Relaxed structures: amorphous Zn0.6Sn0.4O1.4 on GaN

The learned potential PET-MAD made the insulator by melting and quenching. DFT then relaxed each cell, the stacks only partly.

A periodic stack with two interfaces, and hydrogen caps where the channel is cut (Ga120H18N120O86Sn22Zn33), relaxed in r2SCAN:
399
Lattice="9.5674 5.5237 0 -9.5674 5.5237 0 0 0 47.8885" pbc="T T T"
Ga 3.166 5.555 0.01
Ga 4.711 8.286 0.011
Ga -1.611 2.754 0.13
Ga 1.613 2.778 0.085
Ga 4.795 2.791 0.088
Ga -1.616 8.276 0.089
N -7.92 4.597 0.551
N -4.789 4.611 0.602
N -1.642 4.615 0.649
N 1.574 4.621 0.65
N 7.978 4.626 0.641
N 4.789 4.656 0.622
N 0.006 7.348 0.645
N 6.333 7.358 0.606
N 0.01 1.823 0.656
N -6.373 7.363 0.656
N -3.216 7.36 0.707
N 3.14 7.371 0.661
Ga -7.957 4.6 2.543
Ga 0.005 1.834 2.608
Ga -4.786 4.609 2.563
Ga -1.603 4.615 2.597
Ga 1.591 4.611 2.595
Ga 4.788 4.617 2.578
Ga 7.97 4.612 2.585
Ga -6.376 7.355 2.595
Ga -3.193 7.36 2.623
Ga 0.009 7.363 2.584
Ga 3.177 7.367 2.596
Ga 6.364 7.356 2.576
N 0 0 3.237
N -4.784 2.762 3.237
N -1.595 2.762 3.237
N 1.595 2.762 3.237
N 4.784 2.762 3.237
N -6.378 5.524 3.237
N -3.189 5.524 3.237
N 0 5.524 3.237
N 3.189 5.524 3.237
N 6.378 5.524 3.237
N -1.595 8.286 3.237
N 1.595 8.286 3.237
Ga 0 0 5.194
Ga -4.784 2.762 5.194
Ga -1.595 2.762 5.194
Ga 1.595 2.762 5.194
Ga 4.784 2.762 5.194
Ga -6.378 5.524 5.194
Ga -3.189 5.524 5.194
Ga 0 5.524 5.194
Ga 3.189 5.524 5.194
Ga 6.378 5.524 5.194
Ga -1.595 8.286 5.194
Ga 1.595 8.286 5.194
N -3.189 1.841 5.835
N 0 1.841 5.835
N 3.189 1.841 5.835
N -7.973 4.603 5.835
N -4.784 4.603 5.835
N -1.595 4.603 5.835
N 1.595 4.603 5.835
N 4.784 4.603 5.835
N 7.973 4.603 5.835
N -3.189 7.365 5.835
N 0 7.365 5.835
N 3.189 7.365 5.835
Ga -3.189 1.841 7.792
Ga 0 1.841 7.792
Ga 3.189 1.841 7.792
Ga -7.973 4.603 7.792
Ga -4.784 4.603 7.792
Ga -1.595 4.603 7.792
Ga 1.595 4.603 7.792
Ga 4.784 4.603 7.792
Ga 7.973 4.603 7.792
Ga -3.189 7.365 7.792
Ga 0 7.365 7.792
Ga 3.189 7.365 7.792
N 0 0 8.432
N -4.784 2.762 8.432
N -1.595 2.762 8.432
N 1.595 2.762 8.432
N 4.784 2.762 8.432
N -6.378 5.524 8.432
N -3.189 5.524 8.432
N 0 5.524 8.432
N 3.189 5.524 8.432
N 6.378 5.524 8.432
N -1.595 8.286 8.432
N 1.595 8.286 8.432
Ga 0 0 10.389
Ga -4.784 2.762 10.389
Ga -1.595 2.762 10.389
Ga 1.595 2.762 10.389
Ga 4.784 2.762 10.389
Ga -6.378 5.524 10.389
Ga -3.189 5.524 10.389
Ga 0 5.524 10.389
Ga 3.189 5.524 10.389
Ga 6.378 5.524 10.389
Ga -1.595 8.286 10.389
Ga 1.595 8.286 10.389
N -3.189 1.841 11.029
N 0 1.841 11.029
N 3.189 1.841 11.029
N -7.973 4.603 11.029
N -4.784 4.603 11.029
N -1.595 4.603 11.029
N 1.595 4.603 11.029
N 4.784 4.603 11.029
N 7.973 4.603 11.029
N -3.189 7.365 11.029
N 0 7.365 11.029
N 3.189 7.365 11.029
H -3.189 1.841 12.049
H 0 1.841 12.049
H 3.189 1.841 12.049
H -7.973 4.603 12.049
H -1.595 4.603 12.049
H 4.784 4.603 12.049
H -3.189 7.365 12.049
H 0 7.365 12.049
H 3.189 7.365 12.049
H -3.189 1.841 16.009
H 0 1.841 16.009
H 3.189 1.841 16.009
H -7.973 4.603 16.009
H -1.595 4.603 16.009
H 4.784 4.603 16.009
H -3.189 7.365 16.009
H 0 7.365 16.009
H 3.189 7.365 16.009
N -3.189 1.841 17.029
N 0 1.841 17.029
N 3.189 1.841 17.029
N -7.973 4.603 17.029
N -4.784 4.603 17.029
N -1.595 4.603 17.029
N 1.595 4.603 17.029
N 4.784 4.603 17.029
N 7.973 4.603 17.029
N -3.189 7.365 17.029
N 0 7.365 17.029
N 3.189 7.365 17.029
Ga 0 0 17.669
Ga -4.784 2.762 17.669
Ga -1.595 2.762 17.669
Ga 1.595 2.762 17.669
Ga 4.784 2.762 17.669
Ga -6.378 5.524 17.669
Ga -3.189 5.524 17.669
Ga 0 5.524 17.669
Ga 3.189 5.524 17.669
Ga 6.378 5.524 17.669
Ga -1.595 8.286 17.669
Ga 1.595 8.286 17.669
N 0 0 19.626
N -4.784 2.762 19.626
N -1.595 2.762 19.626
N 1.595 2.762 19.626
N 4.784 2.762 19.626
N -6.378 5.524 19.626
N -3.189 5.524 19.626
N 0 5.524 19.626
N 3.189 5.524 19.626
N 6.378 5.524 19.626
N -1.595 8.286 19.626
N 1.595 8.286 19.626
Ga -3.189 1.841 20.266
Ga 0 1.841 20.266
Ga 3.189 1.841 20.266
Ga -7.973 4.603 20.266
Ga -4.784 4.603 20.266
Ga -1.595 4.603 20.266
Ga 1.595 4.603 20.266
Ga 4.784 4.603 20.266
Ga 7.973 4.603 20.266
Ga -3.189 7.365 20.266
Ga 0 7.365 20.266
Ga 3.189 7.365 20.266
N -3.189 1.841 22.223
N 0 1.841 22.223
N 3.189 1.841 22.223
N -7.973 4.603 22.223
N -4.784 4.603 22.223
N -1.595 4.603 22.223
N 1.595 4.603 22.223
N 4.784 4.603 22.223
N 7.973 4.603 22.223
N -3.189 7.365 22.223
N 0 7.365 22.223
N 3.189 7.365 22.223
Ga 0 0 22.863
Ga -4.784 2.762 22.863
Ga -1.595 2.762 22.863
Ga 1.595 2.762 22.863
Ga 4.784 2.762 22.863
Ga -6.378 5.524 22.863
Ga -3.189 5.524 22.863
Ga 0 5.524 22.863
Ga 3.189 5.524 22.863
Ga 6.378 5.524 22.863
Ga -1.595 8.286 22.863
Ga 1.595 8.286 22.863
N 0 0 24.82
N -4.784 2.762 24.82
N -1.595 2.762 24.82
N 1.595 2.762 24.82
N 4.784 2.762 24.82
N -6.378 5.524 24.82
N -3.189 5.524 24.82
N 0 5.524 24.82
N 3.189 5.524 24.82
N 6.378 5.524 24.82
N -1.595 8.286 24.82
N 1.595 8.286 24.82
Ga 0.006 1.837 25.449
Ga 3.183 1.839 25.428
Ga -4.777 4.604 25.442
Ga -3.183 1.839 25.455
Ga -1.59 4.614 25.466
Ga 1.608 4.611 25.485
Ga 4.773 4.61 25.483
Ga -3.184 7.367 25.466
Ga 0 7.371 25.498
Ga 3.177 7.36 25.491
Ga -1.59 10.118 25.476
Ga 1.588 10.12 25.47
N -3.159 1.833 27.408
N 0.024 1.834 27.379
N -4.76 4.597 27.384
N -1.568 4.649 27.424
N 1.646 4.615 27.443
N 4.767 4.603 27.449
N -6.404 7.333 27.36
N -3.195 7.365 27.409
N -1.574 10.095 27.428
N 1.589 10.119 27.427
N 0.011 7.377 27.472
N 3.171 7.37 27.45
Ga -1.56 2.79 27.994
Ga 1.611 2.753 28.009
Ga -6.365 5.505 27.967
Ga -3.188 5.534 28.046
Ga 6.4 5.5 28.019
Ga -4.83 8.246 27.973
Ga 4.796 8.272 27.984
Ga -0.001 0.007 28.061
Ga 0.056 5.535 28.066
Ga -1.601 8.262 28.143
Ga 1.593 8.308 28.146
Ga 3.216 5.549 28.218
O -4.699 2.751 29.829
O -1.276 2.814 29.788
O -6.324 5.339 29.829
O -4.958 8.06 29.798
O 0.001 0.023 29.919
O 1.723 2.842 29.873
O 6.453 5.41 29.87
O -3.293 5.463 29.922
O 0.278 5.534 29.94
O -1.831 8.09 29.979
O 1.505 8.418 30.034
O 3.326 5.812 30.077
Zn 6.166 3.573 30.517
Zn -1.596 1.053 30.735
Sn -4.745 4.433 30.811
Zn 5.013 6.509 30.825
Sn 0.176 3.694 30.922
Zn -1.807 6.391 30.93
Zn 1.731 6.62 30.922
Sn -8.042 4.722 30.987
Sn 3.271 2.427 31.28
O -7.522 6.482 31.937
O 6.471 7.133 31.934
O -1.179 4.814 31.966
O 4.943 3.671 32.067
O -6.38 4.006 32.099
O -0.525 2.261 32.223
O 1.993 3.755 32.249
O -5.022 6.654 32.646
O -3.864 4.318 32.684
O 0.316 10.123 32.654
O -1.993 7.431 32.858
Sn -2.226 3.122 33.013
O 1.373 6.416 32.952
Zn -1.131 9.139 33.127
Zn 0.604 0.989 33.241
Zn -0.556 6.004 33.557
Sn -3.891 8.101 33.578
Sn -5.546 4.986 33.691
Sn 2.651 4.682 33.878
O 4.007 6.084 33.879
Zn 2.59 7.536 34.07
O 6.927 4.027 34.44
O -1.43 4.431 34.477
O -2.734 1.994 34.59
O 3.89 3.176 34.571
Zn 5.777 5.847 34.639
O -5.872 3.398 34.817
O 0.441 1.758 34.865
Zn 0.072 3.535 35.388
O -6.325 5.82 35.408
O -3.715 7.079 35.395
O 1.473 4.93 35.487
O 1.502 8.06 35.733
O -0.873 6.734 35.844
Zn -2.388 5.511 35.867
Zn -2.087 8.292 35.981
Sn -5.55 7.534 36.309
Sn -2.765 2.396 36.546
Sn -6.972 4.065 36.476
O -3.655 4.246 36.478
O 5.897 6.167 36.624
Zn 0.626 1.29 36.681
O 2.161 2.526 36.9
O -0.839 2.744 37.029
Sn 0.851 6.623 36.977
O -8.564 5.046 37.24
O 4.503 3.7 37.405
O 2.848 6.211 37.556
Sn 2.568 4.252 37.828
Zn 6.168 4.682 37.828
O -2.145 8.676 37.826
O -5.867 3.47 38.027
O -5.23 6.388 38.017
O 0.611 4.924 38.13
Zn -0.498 9.749 38.18
Sn -4.201 4.599 38.5
O 0.548 8.022 38.477
O -2.959 2.928 38.563
Zn -1.095 4.087 38.639
O -2.422 5.576 38.686
O 7.723 5.562 38.82
Zn 3.707 7.182 39.049
Zn -2.313 7.39 39.436
O 2.697 3.141 39.513
Sn -5.57 7.124 39.904
Sn -2.422 1.524 39.964
O -0.816 2.79 40.279
O -5.025 5.08 40.337
O 5.164 7.19 40.271
Zn 1.026 3.038 40.363
O 2.321 6.521 40.355
O -3.889 7.865 40.531
Sn 0.931 7.859 40.459
O -0.961 7.614 40.909
O 1.783 9.529 40.959
O -6.922 6.64 41.322
O 4.503 4.76 41.534
Zn 2.779 5.372 41.889
O 7.272 6.547 41.894
O 1.426 3.9 42.005
Sn -6.282 4.798 42.008
Zn 5.275 6.431 42.095
Zn 5.18 3.279 42.346
Zn -0.881 2.042 42.518
Zn -1.586 7.709 42.746
Zn 2.091 2.236 42.843
Zn 0.387 5.054 43.161
O -4.944 5.629 43.29
O 1.792 6.362 43.343
O 0.675 1.022 43.498
O -1.231 5.978 43.618
O -3.261 8.132 43.723
O 2.734 9.251 43.718
O 3.627 2.762 43.792
O 4.58 6.731 43.804
O -0.47 3.353 43.886
O -0.615 8.98 43.898
O -3.298 3.442 44.231
Zn 0.946 9.94 44.461
Zn -5.068 4.217 44.827
Sn -4.645 6.983 44.821
Sn 2.914 7.224 44.773
Sn -1.842 4.558 44.968
Zn -2.257 9.549 44.998
Zn 6.015 7.222 45.066
Zn -0.336 7.314 45.197
Sn 0.159 1.913 45.255
Zn 3.231 3.88 45.309
O 6.617 5.603 45.917
O -5.982 5.729 45.901
O 1.447 8.112 45.921
O -0.312 5.456 46.038
O -9.359 5.595 46.02
O 3.019 5.598 46.041
O -3.275 5.686 45.956
O 1.664 2.836 46.108
O 4.387 8.158 46.067
O -1.467 2.748 46.169
O 4.789 2.945 46.159
O -1.714 8.184 46.208
Ga -6.33 5.573 47.732
Ga 6.402 5.522 47.77
Ga 1.57 8.263 47.817
Ga -0.037 5.505 47.863
Ga -3.217 5.572 47.866
Ga 0.021 11.015 47.883

A periodic stack with two interfaces, and hydrogen caps where the channel is cut (Ga120H18N120O86Sn22Zn33), relaxed in r2SCAN:
399
Lattice="9.5674 5.5237 0 -9.5674 5.5237 0 0 0 48.3978" pbc="T T T"
Ga 1.539 2.802 0.039
Ga -3.26 5.519 0.045
Ga 3.146 5.531 0.009
Ga -6.427 5.571 0.029
Ga 1.563 8.286 0.021
Ga 4.765 8.267 0.084
N -0.03 1.837 0.616
N 3.149 1.893 0.634
N -1.645 4.603 0.628
N 1.532 4.63 0.647
N 4.772 4.617 0.581
N 7.961 4.61 0.622
N -3.235 7.365 0.64
N -0.042 7.362 0.636
N 6.372 7.352 0.65
N -7.999 4.622 0.653
N -4.85 4.603 0.656
N 3.167 7.361 0.668
Ga -0.004 1.837 2.583
Ga 3.189 1.852 2.589
Ga -7.978 4.607 2.594
Ga -4.794 4.605 2.607
Ga -1.599 4.603 2.588
Ga 1.585 4.61 2.596
Ga 4.786 4.604 2.56
Ga 7.972 4.605 2.575
Ga -3.195 7.37 2.585
Ga -0.007 7.364 2.585
Ga 3.184 7.364 2.604
Ga 6.381 7.358 2.595
N 0 0 3.237
N -4.784 2.762 3.237
N -1.595 2.762 3.237
N 1.595 2.762 3.237
N 4.784 2.762 3.237
N -6.378 5.524 3.237
N -3.189 5.524 3.237
N 0 5.524 3.237
N 3.189 5.524 3.237
N 6.378 5.524 3.237
N -1.595 8.286 3.237
N 1.595 8.286 3.237
Ga 0 0 5.194
Ga -4.784 2.762 5.194
Ga -1.595 2.762 5.194
Ga 1.595 2.762 5.194
Ga 4.784 2.762 5.194
Ga -6.378 5.524 5.194
Ga -3.189 5.524 5.194
Ga 0 5.524 5.194
Ga 3.189 5.524 5.194
Ga 6.378 5.524 5.194
Ga -1.595 8.286 5.194
Ga 1.595 8.286 5.194
N -3.189 1.841 5.835
N 0 1.841 5.835
N 3.189 1.841 5.835
N -7.973 4.603 5.835
N -4.784 4.603 5.835
N -1.595 4.603 5.835
N 1.595 4.603 5.835
N 4.784 4.603 5.835
N 7.973 4.603 5.835
N -3.189 7.365 5.835
N 0 7.365 5.835
N 3.189 7.365 5.835
Ga -3.189 1.841 7.791
Ga 0 1.841 7.791
Ga 3.189 1.841 7.791
Ga -7.973 4.603 7.791
Ga -4.784 4.603 7.791
Ga -1.595 4.603 7.791
Ga 1.595 4.603 7.791
Ga 4.784 4.603 7.791
Ga 7.973 4.603 7.791
Ga -3.189 7.365 7.791
Ga 0 7.365 7.791
Ga 3.189 7.365 7.791
N 0 0 8.432
N -4.784 2.762 8.432
N -1.595 2.762 8.432
N 1.595 2.762 8.432
N 4.784 2.762 8.432
N -6.378 5.524 8.432
N -3.189 5.524 8.432
N 0 5.524 8.432
N 3.189 5.524 8.432
N 6.378 5.524 8.432
N -1.595 8.286 8.432
N 1.595 8.286 8.432
Ga 0 0 10.389
Ga -4.784 2.762 10.389
Ga -1.595 2.762 10.389
Ga 1.595 2.762 10.389
Ga 4.784 2.762 10.389
Ga -6.378 5.524 10.389
Ga -3.189 5.524 10.389
Ga 0 5.524 10.389
Ga 3.189 5.524 10.389
Ga 6.378 5.524 10.389
Ga -1.595 8.286 10.389
Ga 1.595 8.286 10.389
N -3.189 1.841 11.029
N 0 1.841 11.029
N 3.189 1.841 11.029
N -7.973 4.603 11.029
N -4.784 4.603 11.029
N -1.595 4.603 11.029
N 1.595 4.603 11.029
N 4.784 4.603 11.029
N 7.973 4.603 11.029
N -3.189 7.365 11.029
N 0 7.365 11.029
N 3.189 7.365 11.029
H -3.189 1.841 12.049
H 0 1.841 12.049
H 3.189 1.841 12.049
H -7.973 4.603 12.049
H -1.595 4.603 12.049
H 4.784 4.603 12.049
H -3.189 7.365 12.049
H 0 7.365 12.049
H 3.189 7.365 12.049
H -3.189 1.841 16.009
H 0 1.841 16.009
H 3.189 1.841 16.009
H -7.973 4.603 16.009
H -1.595 4.603 16.009
H 4.784 4.603 16.009
H -3.189 7.365 16.009
H 0 7.365 16.009
H 3.189 7.365 16.009
N -3.189 1.841 17.029
N 0 1.841 17.029
N 3.189 1.841 17.029
N -7.973 4.603 17.029
N -4.784 4.603 17.029
N -1.595 4.603 17.029
N 1.595 4.603 17.029
N 4.784 4.603 17.029
N 7.973 4.603 17.029
N -3.189 7.365 17.029
N 0 7.365 17.029
N 3.189 7.365 17.029
Ga 0 0 17.669
Ga -4.784 2.762 17.669
Ga -1.595 2.762 17.669
Ga 1.595 2.762 17.669
Ga 4.784 2.762 17.669
Ga -6.378 5.524 17.669
Ga -3.189 5.524 17.669
Ga 0 5.524 17.669
Ga 3.189 5.524 17.669
Ga 6.378 5.524 17.669
Ga -1.595 8.286 17.669
Ga 1.595 8.286 17.669
N 0 0 19.626
N -4.784 2.762 19.626
N -1.595 2.762 19.626
N 1.595 2.762 19.626
N 4.784 2.762 19.626
N -6.378 5.524 19.626
N -3.189 5.524 19.626
N 0 5.524 19.626
N 3.189 5.524 19.626
N 6.378 5.524 19.626
N -1.595 8.286 19.626
N 1.595 8.286 19.626
Ga -3.189 1.841 20.266
Ga 0 1.841 20.266
Ga 3.189 1.841 20.266
Ga -7.973 4.603 20.266
Ga -4.784 4.603 20.266
Ga -1.595 4.603 20.266
Ga 1.595 4.603 20.266
Ga 4.784 4.603 20.266
Ga 7.973 4.603 20.266
Ga -3.189 7.365 20.266
Ga 0 7.365 20.266
Ga 3.189 7.365 20.266
N -3.189 1.841 22.223
N 0 1.841 22.223
N 3.189 1.841 22.223
N -7.973 4.603 22.223
N -4.784 4.603 22.223
N -1.595 4.603 22.223
N 1.595 4.603 22.223
N 4.784 4.603 22.223
N 7.973 4.603 22.223
N -3.189 7.365 22.223
N 0 7.365 22.223
N 3.189 7.365 22.223
Ga 0 0 22.863
Ga -4.784 2.762 22.863
Ga -1.595 2.762 22.863
Ga 1.595 2.762 22.863
Ga 4.784 2.762 22.863
Ga -6.378 5.524 22.863
Ga -3.189 5.524 22.863
Ga 0 5.524 22.863
Ga 3.189 5.524 22.863
Ga 6.378 5.524 22.863
Ga -1.595 8.286 22.863
Ga 1.595 8.286 22.863
N 0 0 24.82
N -4.784 2.762 24.82
N -1.595 2.762 24.82
N 1.595 2.762 24.82
N 4.784 2.762 24.82
N -6.378 5.524 24.82
N -3.189 5.524 24.82
N 0 5.524 24.82
N 3.189 5.524 24.82
N 6.378 5.524 24.82
N -1.595 8.286 24.82
N 1.595 8.286 24.82
Ga 3.192 1.844 25.449
Ga -3.177 1.847 25.46
Ga -0.002 1.84 25.481
Ga -7.97 4.602 25.462
Ga -4.773 4.61 25.468
Ga -1.594 4.603 25.492
Ga 1.593 4.602 25.478
Ga 4.784 4.6 25.456
Ga -3.183 7.358 25.5
Ga 0.001 7.364 25.483
Ga 3.193 7.363 25.452
Ga -1.583 10.119 25.454
N 0.018 1.83 27.443
N -3.136 1.86 27.407
N -7.931 4.59 27.412
N -4.743 4.614 27.424
N 1.611 4.589 27.437
N 4.805 4.592 27.397
N -6.356 7.36 27.387
N 0.038 7.353 27.448
N 3.232 7.355 27.394
N -1.543 10.099 27.375
N -1.568 4.598 27.456
N -3.156 7.338 27.468
Ga -4.743 2.767 27.995
Ga -6.339 5.532 28.001
Ga 3.223 5.511 28.035
Ga 6.429 5.511 27.968
Ga -4.769 8.274 28.043
Ga 1.644 8.266 28.029
Ga 1.628 2.735 28.052
Ga -1.55 2.764 28.108
Ga 0.023 5.521 28.093
Ga -1.551 8.284 28.111
Ga 0.02 11.018 28.058
Ga -3.157 5.502 28.161
O 6.553 5.514 29.761
O -4.674 2.733 29.856
O 1.726 2.699 29.911
O 4.732 2.785 29.884
O -9.318 5.503 29.883
O -6.281 5.616 29.89
O 3.065 5.633 29.876
O 1.842 8.33 29.896
O -1.602 8.372 29.928
O -1.502 2.759 30.033
O -3.096 5.197 30.01
O 0.006 5.472 29.963
Zn 6.362 3.809 30.573
Zn 6.483 7.204 30.623
Zn 1.679 4.575 30.799
Sn -7.814 4.599 30.886
Zn -0.038 1.664 31.024
Sn 3.307 1.92 31.039
Sn 3.508 7.267 30.967
Sn -1.459 4.716 31.139
Zn -4.555 4.643 31.268
Zn -0.487 7.951 31.396
O -6.204 3.669 31.932
O 0.223 3.792 32.05
O -7.847 6.327 32.005
O 5.173 6.544 31.985
O -4.876 6.45 32.17
O -1.594 6.575 32.236
O 2.948 3.554 32.254
O 0.65 9.219 32.414
O 6.071 3.627 32.464
O -2.669 3.831 32.505
O 2.328 6.649 32.456
O -0.999 0.927 32.679
Zn 4.424 4.792 33.022
Sn -3.322 7.298 33.098
Zn 6.732 6.638 33.31
Sn 1.297 3.364 33.696
Sn 2.353 8.291 33.653
Sn -9.117 5.551 33.809
O -3.207 5.765 34.389
Sn -2.158 4.06 34.51
O 5.471 5.604 34.499
O 1.277 1.655 34.626
O 4.156 8.347 34.568
O -7.543 4.51 34.654
O 2.774 4.142 34.798
O -0.186 4.135 34.912
O -2.693 2.236 35.001
O 1.272 7.345 35.033
O -0.827 10.053 35.02
O -3.712 8.202 35.066
Zn 6.824 4.45 35.341
Zn 3.759 2.656 35.665
Zn -5.763 4.464 35.728
Zn 1.891 5.689 35.661
Sn 5.138 7.123 35.92
Zn 0.075 8.597 35.891
O -5.205 6.247 36.343
Sn -3.041 6.577 36.288
O -2.296 4.667 36.523
O -1.2 7.296 36.523
O 3.596 6.074 36.705
O 6.444 5.61 36.992
Zn -0.467 4.006 37.071
O -5.108 3.13 37.16
O 3.181 3.025 37.549
O 1.158 5.134 37.473
Zn -0.009 6.665 37.93
O -3.513 7.587 37.992
O 0.911 8.426 38.041
Sn 3.203 4.873 38.21
Zn -5.439 7.002 38.164
Zn 2.914 8.294 38.176
O -0.701 3.156 38.778
Sn 7.022 5.176 38.804
O 9.115 5.592 38.883
O 2.73 6.508 39.337
O 4.923 4.615 39.431
O -1.207 6.118 39.439
O -6.974 4.373 39.486
O -1.715 9.073 39.694
Sn 0.521 9.549 39.726
Sn -2.707 7.327 39.764
Zn -0.671 1.662 39.95
Zn -1.469 4.302 39.981
O -4.956 6.657 39.983
O 6.866 6.568 40.229
Zn 5.193 5.994 40.942
Sn -6.46 5.606 40.993
Sn 1.861 6.564 41.106
O 0.557 7.978 41.105
Zn 4.611 2.927 41.292
O -8.497 5.254 41.387
O 2.928 2.002 41.715
O -0.174 2.389 41.741
O -2.253 4.38 41.701
O -3.115 7.504 41.716
O 2.056 4.728 41.84
O 3.661 7.021 41.926
O -5.158 4.773 42.221
O 5.008 4.531 42.295
Zn -3.466 5.648 42.662
Sn 1.51 2.852 42.822
Sn -1.585 3.099 43.04
Zn 4.073 8.598 43.116
Zn 0.13 10.947 43.091
Zn -1.872 8.117 43.162
Sn 3.646 5.399 43.412
O -0.985 9.602 43.817
O 0.067 3.878 44.036
O 1.236 1.24 44.086
O -1.683 1.392 44.091
O 1.997 6.251 44.206
O -2.533 6.552 44.155
O 2.823 3.634 44.274
O -3.065 3.702 44.344
O 4.774 6.858 44.284
O -6.39 3.78 44.633
Sn 1.399 4.776 45.508
Zn -1.879 4.976 45.506
Sn 6.362 7.361 45.471
Zn -0.061 1.762 45.592
Zn 2.998 7.47 45.645
Zn 3.041 2.032 45.736
Zn -1.5 9.981 45.662
Zn 1.68 10.071 45.729
Zn -4.997 4.551 45.79
Zn -3.293 7.373 45.785
O -1.629 2.72 46.52
O 1.427 2.924 46.534
O -0.224 5.395 46.494
O 6.602 5.627 46.472
O -4.874 8.19 46.481
O 0.058 11.013 46.473
O -3.441 5.479 46.585
O 2.898 5.6 46.588
O -6.471 5.729 46.557
O 4.869 8.223 46.621
O -1.821 8.329 46.572
O 1.58 8.361 46.624
Ga 4.76 2.773 48.329
Ga 6.381 5.524 48.335
Ga -1.626 2.763 48.387
Ga -0.069 5.543 48.379
Ga -1.63 8.283 48.38
Ga -0.013 11.036 48.37
